Relaxed structures: Cmcm BaPd(010) on P-4m2 AlInP2(100) [zincblende (110)]

8 cells of BaPd(010) on 7 of AlInP2(100), with [102] along [02-1]; the film is strained by +2.9% and −4.5% in the plane and +1.5% along its normal. The learned potential PET-MAD placed the film on the substrate, for up to three pairs of terminations. DFT then relaxed up to 6 Å on each side of the interface, with the rest of the substrate held and the rest of the film rigid, and the same atoms of each slab alone.

The interface (35 Al, 32 Ba, 35 In, 70 P and 32 Pd atoms), relaxed in r2SCAN+rVV10:
204
Lattice="-7.9992 5.688 0 -11.9988 -11.3759 0 0 0 43.2" pbc="T T F"
P -14.003 -7.438 6.728
P -10.004 -7.439 6.728
P -14.003 -1.75 6.728
P -10.004 -1.75 6.728
P -6.004 -1.75 6.728
P -2.005 -1.75 6.728
P -6.004 3.938 6.728
In -16.004 -6.11 7.31
In -12.005 -6.11 7.31
In -8.005 -6.11 7.31
In -12.005 -0.422 7.31
In -8.005 -0.422 7.31
In -4.005 -0.422 7.31
In -8.005 5.266 7.31
Al -13.998 -8.556 8.817
Al -9.998 -8.556 8.817
Al -13.998 -2.868 8.817
Al -9.998 -2.868 8.817
Al -5.999 -2.868 8.817
Al -9.998 2.82 8.817
Al -5.999 2.82 8.817
P -11.999 -9.848 8.866
P -15.999 -4.16 8.866
P -11.999 -4.16 8.866
P -8 -4.16 8.866
P -11.999 1.528 8.866
P -8 1.528 8.866
P -4 1.528 8.866
P -13.997 -7.271 10.859
P -9.998 -7.271 10.859
In -15.996 -5.705 10.906
In -11.996 -5.705 10.906
In -7.997 -5.705 10.906
P -13.997 -1.583 10.859
P -9.998 -1.583 10.859
P -5.998 -1.583 10.859
P -1.998 -1.583 10.859
In -11.996 -0.017 10.906
In -7.997 -0.017 10.906
In -3.997 -0.017 10.906
P -5.998 4.105 10.859
In -7.997 5.67 10.906
P -11.999 -9.826 12.874
Al -13.999 -8.532 12.874
Al -9.999 -8.532 12.874
P -15.998 -4.138 12.874
P -11.999 -4.138 12.874
P -7.999 -4.138 12.874
Al -13.999 -2.844 12.874
Al -9.999 -2.844 12.874
Al -5.999 -2.844 12.874
P -11.999 1.55 12.874
P -7.999 1.55 12.874
P -4 1.55 12.874
Al -9.999 2.844 12.874
Al -5.999 2.844 12.874
P -13.999 -7.238 14.874
P -9.999 -7.238 14.874
In -15.998 -5.688 14.874
In -11.999 -5.688 14.874
In -7.999 -5.688 14.874
P -13.999 -1.55 14.874
P -9.999 -1.55 14.874
P -5.999 -1.55 14.874
P -2 -1.55 14.874
In -11.999 0 14.874
In -7.999 0 14.874
In -4 0 14.874
In 0 0 14.874
P -5.999 4.138 14.874
P -11.999 -9.826 16.874
Al -13.999 -8.532 16.874
Al -9.999 -8.532 16.874
P -15.998 -4.138 16.874
P -11.999 -4.138 16.874
P -7.999 -4.138 16.874
Al -13.999 -2.844 16.874
Al -9.999 -2.844 16.874
Al -5.999 -2.844 16.874
P -11.999 1.55 16.874
P -7.999 1.55 16.874
P -4 1.55 16.874
Al -9.999 2.844 16.874
Al -5.999 2.844 16.874
P -13.999 -7.238 18.874
P -9.999 -7.238 18.874
In -15.998 -5.688 18.874
In -11.999 -5.688 18.874
In -7.999 -5.688 18.874
P -13.999 -1.55 18.874
P -9.999 -1.55 18.874
P -5.999 -1.55 18.874
P -2 -1.55 18.874
In -11.999 0 18.874
In -7.999 0 18.874
In -4 0 18.874
In 0 0 18.874
P -5.999 4.138 18.874
Al -10.021 -2.977 20.771
Al -13.967 -2.876 20.814
Al -6.065 -2.831 20.842
P -12.06 1.59 20.808
Al -10.054 2.85 20.844
P -11.967 -9.815 20.903
Al -13.984 -8.522 20.928
Al -9.973 -8.427 20.936
P -16.015 -4.159 20.934
P -12.021 -4.229 20.897
P -7.995 -4.202 20.909
P -3.998 1.529 20.925
P -8.04 1.552 20.9
Al -6.009 2.809 20.875
P -10.054 -1.607 22.658
P -13.859 -1.549 22.743
In -8.008 5.603 22.831
P -9.928 -6.921 22.942
In -15.938 -5.842 22.871
P -6.079 -1.551 22.874
P -2.096 -1.604 22.897
In -8.099 -0.025 22.903
In -11.909 0.128 22.904
P -13.899 -7.322 23.004
In -4.046 0.028 22.996
P -6.022 4.028 22.954
In -7.68 -5.478 23.155
In -12.129 -5.42 23.2
Al -10.633 2.122 24.219
Al -9.858 -8.824 24.255
Al -13.648 -3.216 24.38
Al -6.518 -3.253 24.481
Al -10.408 -2.494 24.743
Al -6.253 2.483 24.779
P -11.818 -9.974 24.899
P -15.868 -4.205 24.872
P -8.39 1.457 25.039
P -4.043 1.503 25.111
Al -13.851 -8.517 25.159
P -4.33 -3.193 25.868
P -8.468 -2.829 25.988
P -12.398 -2.106 26.072
Ba -1.57 -1.059 26.345
Ba -6.006 -0.556 26.69
Ba -16.665 -6.852 26.855
Ba -11.089 -4.91 26.954
Ba -10.223 0.039 27.124
Pd -7.327 2.355 27.099
Ba -6.506 -5.155 27.169
Pd -13.665 -7.152 27.316
Pd -3.014 1.721 27.258
Ba -11.33 -8.929 27.706
Ba -15.13 -3.294 27.687
Pd -3.846 -3.011 28.154
Pd -8.325 -2.446 28.282
Pd -12.478 -1.823 28.421
Pd -9.25 -6.679 28.798
Pd -5.262 1.703 28.939
Pd -9.341 2.403 29.158
Pd -14.71 -5.667 29.377
Pd -17.331 -5.271 29.524
Pd -11.97 -6.368 29.564
Pd -6.026 -2.617 29.74
Pd -12.284 -10.654 29.917
Pd -10.325 -1.883 30.024
Pd -14.739 -1.204 29.984
Ba -3.278 -0.761 30.17
Ba -14.434 -8.321 30.377
Ba -7.647 -0.045 30.414
Ba -6.905 3.812 30.431
Ba -8.619 -4.391 30.661
Ba -12.116 0.64 30.651
Ba -12.94 -3.751 30.825
Ba -9.729 -8.568 31.001
Ba -12.443 -10.483 33.237
Ba -11.443 -6.217 33.237
Ba -15.942 -5.506 33.237
Ba -5.943 -2.662 33.237
Ba -10.443 -1.951 33.237
Ba -14.942 -1.24 33.237
Ba -4.944 1.604 33.237
Ba -9.443 2.315 33.237
Pd -9.687 -8.697 34.087
Pd -14.186 -7.986 34.087
Pd -8.687 -4.431 34.087
Pd -13.186 -3.72 34.087
Pd -3.187 -0.876 34.087
Pd -7.687 -0.165 34.087
Pd -12.187 0.546 34.087
Pd -6.687 4.101 34.087
Pd -11.937 -8.351 35.614
Pd -16.437 -7.64 35.614
Pd -6.438 -4.796 35.614
Pd -10.938 -4.085 35.614
Pd -15.437 -3.374 35.614
Pd -5.438 -0.53 35.614
Pd -9.938 0.181 35.614
Pd -8.938 4.447 35.614
Ba -9.184 -6.572 36.603
Ba -13.683 -5.861 36.603
Ba -18.183 -5.15 36.603
Ba -3.684 -3.017 36.603
Ba -8.184 -2.306 36.603
Ba -12.684 -1.595 36.603
Ba -2.684 1.249 36.603
Ba -7.184 1.96 36.603

The strained slab of Cmcm BaPd(010) alone (32 Ba and 32 Pd atoms), relaxed in r2SCAN+rVV10:
64
Lattice="-7.9992 5.688 0 -11.9988 -11.3759 0 0 0 22.4" pbc="T T F"
Ba -11.949 -8.382 6.545
Ba -16.446 -7.662 6.54
Ba -6.447 -4.822 6.542
Ba -10.95 -4.114 6.533
Ba -15.453 -3.396 6.537
Ba -5.448 -0.558 6.542
Ba -9.948 0.156 6.542
Ba -8.951 4.42 6.54
Pd -9.216 -6.602 7.537
Pd -13.71 -5.885 7.522
Pd -18.217 -5.181 7.53
Pd -3.712 -3.044 7.535
Pd -8.209 -2.337 7.533
Pd -12.704 -1.626 7.528
Pd -2.712 1.22 7.531
Pd -7.21 1.935 7.533
Pd -12.463 -10.504 9.064
Pd -11.466 -6.237 9.069
Pd -15.956 -5.527 9.061
Pd -5.959 -2.685 9.069
Pd -10.457 -1.975 9.063
Pd -14.954 -1.262 9.057
Pd -4.957 1.584 9.064
Pd -9.458 2.293 9.066
Ba -9.704 -8.733 9.903
Ba -14.207 -8.02 9.906
Ba -8.708 -4.466 9.903
Ba -13.21 -3.758 9.9
Ba -3.205 -0.912 9.906
Ba -7.703 -0.198 9.903
Ba -12.203 0.506 9.906
Ba -6.704 4.066 9.903
Ba -12.458 -10.515 12.501
Ba -11.458 -6.249 12.501
Ba -15.957 -5.538 12.501
Ba -5.958 -2.694 12.501
Ba -10.458 -1.983 12.501
Ba -14.958 -1.272 12.501
Ba -4.959 1.572 12.501
Ba -9.458 2.283 12.501
Pd -9.702 -8.729 13.351
Pd -14.201 -8.018 13.351
Pd -8.702 -4.463 13.351
Pd -13.201 -3.752 13.351
Pd -3.202 -0.908 13.351
Pd -7.702 -0.197 13.351
Pd -12.202 0.514 13.351
Pd -6.702 4.069 13.351
Pd -11.953 -8.383 14.878
Pd -16.452 -7.672 14.878
Pd -6.453 -4.828 14.878
Pd -10.953 -4.117 14.878
Pd -15.452 -3.406 14.878
Pd -5.453 -0.562 14.878
Pd -9.953 0.149 14.878
Pd -8.953 4.415 14.878
Ba -9.199 -6.604 15.867
Ba -13.698 -5.893 15.867
Ba -18.198 -5.182 15.867
Ba -3.699 -3.049 15.867
Ba -8.199 -2.338 15.867
Ba -12.699 -1.627 15.867
Ba -2.7 1.217 15.867
Ba -7.199 1.928 15.867

The interface (35 Al, 32 Ba, 35 In, 70 P and 32 Pd atoms), relaxed in r2SCAN+rVV10:
204
Lattice="-7.9992 5.688 0 -11.9988 -11.3759 0 0 0 43.2" pbc="T T F"
P -12.002 -9.929 6.614
P -16.001 -4.241 6.614
P -12.002 -4.241 6.614
P -8.002 -4.241 6.614
P -12.002 1.447 6.614
P -8.002 1.447 6.614
P -4.002 1.447 6.614
Al -14.001 -8.902 7.288
Al -10.001 -8.902 7.288
Al -14.001 -3.214 7.288
Al -10.001 -3.214 7.288
Al -6.002 -3.214 7.288
Al -10.001 2.474 7.288
Al -6.002 2.474 7.288
In -11.997 -11.355 8.739
In -15.997 -5.667 8.739
In -11.997 -5.667 8.739
In -7.998 -5.667 8.739
In -11.997 0.021 8.739
In -7.998 0.021 8.739
In -3.998 0.021 8.739
P -13.998 -7.213 8.906
P -9.999 -7.213 8.906
P -13.998 -1.525 8.906
P -9.999 -1.525 8.906
P -5.999 -1.525 8.906
P -2 -1.525 8.906
P -5.999 4.163 8.906
P -11.998 -9.85 10.826
P -15.997 -4.162 10.826
P -11.998 -4.162 10.826
P -7.998 -4.162 10.826
P -11.998 1.526 10.826
P -7.998 1.526 10.826
P -3.999 1.526 10.826
Al -13.997 -8.547 10.883
Al -9.998 -8.547 10.883
Al -13.997 -2.859 10.883
Al -9.998 -2.859 10.883
Al -5.998 -2.859 10.883
Al -9.998 2.829 10.883
Al -5.998 2.829 10.883
P -13.999 -7.238 12.855
P -9.999 -7.238 12.855
In -15.998 -5.688 12.855
In -11.999 -5.688 12.855
In -7.999 -5.688 12.855
P -13.999 -1.55 12.855
P -9.999 -1.55 12.855
P -5.999 -1.55 12.855
P -2 -1.55 12.855
In -11.999 0 12.855
In -7.999 0 12.855
In -4 0 12.855
In 0 0 12.855
P -5.999 4.138 12.855
P -11.999 -9.826 14.855
Al -13.999 -8.532 14.855
Al -9.999 -8.532 14.855
P -15.998 -4.138 14.855
P -11.999 -4.138 14.855
P -7.999 -4.138 14.855
Al -13.999 -2.844 14.855
Al -9.999 -2.844 14.855
Al -5.999 -2.844 14.855
P -11.999 1.55 14.855
P -7.999 1.55 14.855
P -4 1.55 14.855
Al -9.999 2.844 14.855
Al -5.999 2.844 14.855
P -13.999 -7.238 16.855
P -9.999 -7.238 16.855
In -15.998 -5.688 16.855
In -11.999 -5.688 16.855
In -7.999 -5.688 16.855
P -13.999 -1.55 16.855
P -9.999 -1.55 16.855
P -5.999 -1.55 16.855
P -2 -1.55 16.855
In -11.999 0 16.855
In -7.999 0 16.855
In -4 0 16.855
In 0 0 16.855
P -5.999 4.138 16.855
P -11.999 -9.826 18.854
Al -13.999 -8.532 18.854
Al -9.999 -8.532 18.854
P -15.998 -4.138 18.854
P -11.999 -4.138 18.854
P -7.999 -4.138 18.854
Al -13.999 -2.844 18.854
Al -9.999 -2.844 18.854
Al -5.999 -2.844 18.854
P -11.999 1.55 18.854
P -7.999 1.55 18.854
P -4 1.55 18.854
Al -9.999 2.844 18.854
Al -5.999 2.844 18.854
P -9.982 -7.186 20.802
In -16.023 -5.746 20.778
In -12.012 -5.684 20.813
P -6.028 -1.566 20.847
P -13.992 -1.488 20.817
P -10.018 -1.512 20.797
In -4.006 -0.052 20.806
P -13.989 -7.261 20.858
In -7.984 -5.617 20.933
P -2.006 -1.605 20.875
In -8.012 0.021 20.911
In -0.032 -0.025 20.873
P -6.035 4.097 20.855
In -11.985 0.085 20.963
Al -10.085 -8.53 22.736
P -16.044 -4.088 22.742
Al -13.951 -8.614 22.835
P -12.037 -4.008 22.781
Al -14.073 -2.734 22.824
Al -9.974 -2.749 22.806
P -4.009 1.579 22.787
Al -6.099 2.772 22.847
P -11.972 -9.914 22.91
Al -6.004 -2.815 22.886
P -8.027 -4.114 22.993
P -8.039 1.436 23.029
Al -9.933 2.865 22.951
P -11.999 1.58 23.051
In -16.087 -6.101 24.131
In -12.071 -5.986 24.214
In -3.789 -0.353 24.325
P -10.149 -7.414 24.786
P -10.174 -1.575 24.772
P -5.923 -1.483 24.817
P -14.076 -7.344 24.862
P -14.26 -1.656 24.86
P -1.658 -1.426 24.884
P -5.993 3.892 24.888
In -8.355 -5.617 25.101
In -8.144 -0.176 25.14
In -12.324 -0.05 25.097
In -19.495 -5.38 25.216
Ba -11.772 -2.956 26.945
Ba -6.897 -3.237 27.141
Ba -10.329 1.927 27.076
Ba -16.124 -2.551 27.183
Ba -5.728 0.971 27.308
Ba -12.225 -7.456 27.42
Ba -16.613 -6.699 27.607
Pd -9.437 -5.338 27.742
Ba -1.677 -0.026 27.746
Pd -10.775 -10.194 27.772
Pd -12.999 -0.052 27.802
Pd -8.53 -0.527 27.883
Pd -4.283 -1.685 28.661
Pd -7.637 3.252 28.657
Pd -14.202 -4.716 28.774
Pd -14.825 -8.97 29.219
Pd -7.264 -5.756 29.431
Pd -10.859 -0.713 29.422
Pd -11.607 -5.051 29.467
Pd -16.751 -4.332 29.76
Pd -6.653 -1.39 29.84
Pd -12.257 -9.254 29.951
Pd -5.365 2.761 30.052
Pd -9.981 3.521 30.074
Ba -9.15 -3.21 30.402
Ba -13.491 -2.396 30.543
Ba -4.694 -4.033 30.574
Ba -9.895 -7.373 30.691
Ba -8.286 0.998 30.672
Ba -19.119 -6.135 30.881
Ba -14.468 -6.685 30.957
Ba -3.823 0.217 31.001
Ba -12.86 -9.272 33.369
Ba -7.361 -5.717 33.369
Ba -11.86 -5.006 33.369
Ba -16.36 -4.295 33.369
Ba -6.361 -1.451 33.369
Ba -10.86 -0.74 33.369
Ba -5.361 2.815 33.369
Ba -9.86 3.526 33.369
Pd -10.104 -7.485 34.22
Pd -14.604 -6.774 34.22
Pd -19.103 -6.063 34.22
Pd -4.605 -3.931 34.22
Pd -9.104 -3.22 34.22
Pd -13.604 -2.509 34.22
Pd -3.605 0.335 34.22
Pd -8.104 1.046 34.22
Pd -12.355 -7.14 35.746
Pd -16.854 -6.429 35.746
Pd -6.855 -3.585 35.746
Pd -11.355 -2.874 35.746
Pd -15.854 -2.163 35.746
Pd -1.356 -0.03 35.746
Pd -5.855 0.681 35.746
Pd -10.355 1.392 35.746
Ba -10.601 -9.627 36.736
Ba -15.101 -8.915 36.736
Ba -9.601 -5.361 36.736
Ba -14.101 -4.649 36.736
Ba -4.102 -1.805 36.736
Ba -8.601 -1.094 36.736
Ba -13.101 -0.383 36.736
Ba -7.601 3.171 36.736
